Relaxed point defects in W2C (Pbcn)

Each is one defect in a periodic cell, named by the atoms that it adds and removes. Nearby atoms may have rearranged, and its site needn't be the most stable one. Unless it was free, the lattice is the bulk crystal's, which may come from another functional.

Sn in place of one W atom (C16SnW31), relaxed in r2SCAN:
48
Lattice="-4.7155 6.0794 5.2075 -4.7155 6.0794 -5.2075 -4.7155 -6.0794 -5.2075" pbc="T T T"
W -8.235 2.334 -7.365
W -8.232 -0.801 -7.349
C -7.08 0.756 -6.526
C -9.415 3.801 -6.476
W -10.569 5.318 -5.65
W -5.884 5.295 -5.654
W -5.962 -3.73 -5.591
W -5.862 -0.744 -5.649
W -10.634 2.29 -5.624
W -5.912 2.297 -5.646
W -8.281 0.753 -4.802
W -8.196 3.776 -4.763
C -7.069 -0.722 -3.932
C -9.419 2.285 -3.906
C -4.717 2.308 -3.912
C -11.723 5.259 -3.878
C -7.052 5.363 -3.894
C -4.798 -3.653 -3.828
W -5.837 0.735 -3.075
W -5.951 -2.24 -2.964
W -10.622 3.734 -3.006
W -5.907 3.807 -3.026
W -10.574 6.795 -3.033
W -5.871 6.858 -2.993
W -8.279 -0.728 -2.213
W -3.543 -0.738 -2.178
W -8.171 2.326 -2.221
W -3.506 2.284 -2.182
W -8.289 5.342 -2.173
W -8.23 8.367 -2.18
C -7.011 0.737 -1.387
C -2.329 0.758 -1.28
C -9.407 3.77 -1.296
C -4.732 3.754 -1.293
C -7.064 6.822 -1.306
C -9.405 9.858 -1.311
W -5.93 2.271 -0.439
W -5.863 5.323 -0.433
Sn -8.397 0.717 0.409
W -3.56 0.75 0.432
W -3.5 3.801 0.423
W -8.261 6.839 0.431
W -8.189 9.83 0.423
W -8.254 3.836 0.456
C -4.733 2.288 1.299
C -7.054 5.352 1.31
W -5.911 3.79 2.174
W -5.854 6.825 2.187

Sn in place of one C atom (C15SnW32), relaxed in r2SCAN:
48
Lattice="-4.7155 6.0794 5.2075 -4.7155 6.0794 -5.2075 -4.7155 -6.0794 -5.2075" pbc="T T T"
W -8.232 -0.77 -7.381
W -8.141 2.169 -7.074
C -6.947 0.622 -6.421
C -9.408 3.772 -6.384
W -6.006 -3.911 -5.944
W -5.846 -0.881 -5.569
W -10.641 2.243 -5.572
W -5.906 2.281 -5.579
W -5.914 5.309 -5.638
W -10.498 5.41 -5.525
W -8.231 0.737 -4.706
W -8.22 3.804 -4.713
Sn -4.716 -3.149 -3.906
C -7.098 -0.796 -3.853
C -9.431 2.268 -3.906
C -4.716 2.293 -3.906
C -11.817 5.355 -3.919
C -7.045 5.355 -3.892
W -10.643 3.804 -3.098
W -5.877 0.72 -3.022
W -5.896 3.786 -3.003
W -10.6 6.844 -3.014
W -5.839 6.771 -2.989
W -6.391 -2.122 -2.413
W -8.364 5.41 -2.287
W -3.585 -0.881 -2.243
W -8.451 -0.616 -2.175
W -8.221 2.243 -2.24
W -3.525 2.281 -2.232
W -8.314 8.301 -2.126
C -2.484 0.622 -1.39
C -9.454 3.772 -1.427
C -7.076 0.74 -1.292
C -4.663 3.786 -1.309
C -7.07 6.819 -1.312
C -9.483 9.865 -1.294
W -5.833 2.222 -0.478
W -5.696 5.464 -0.429
W -7.756 3.958 -0.191
W -8.307 0.692 0.385
W -3.546 0.765 0.41
W -3.471 3.744 0.409
W -8.27 6.799 0.418
W -8.25 9.866 0.399
C -7.049 5.283 1.25
C -4.716 2.297 1.302
W -5.916 6.816 2.102
W -5.96 3.744 2.195
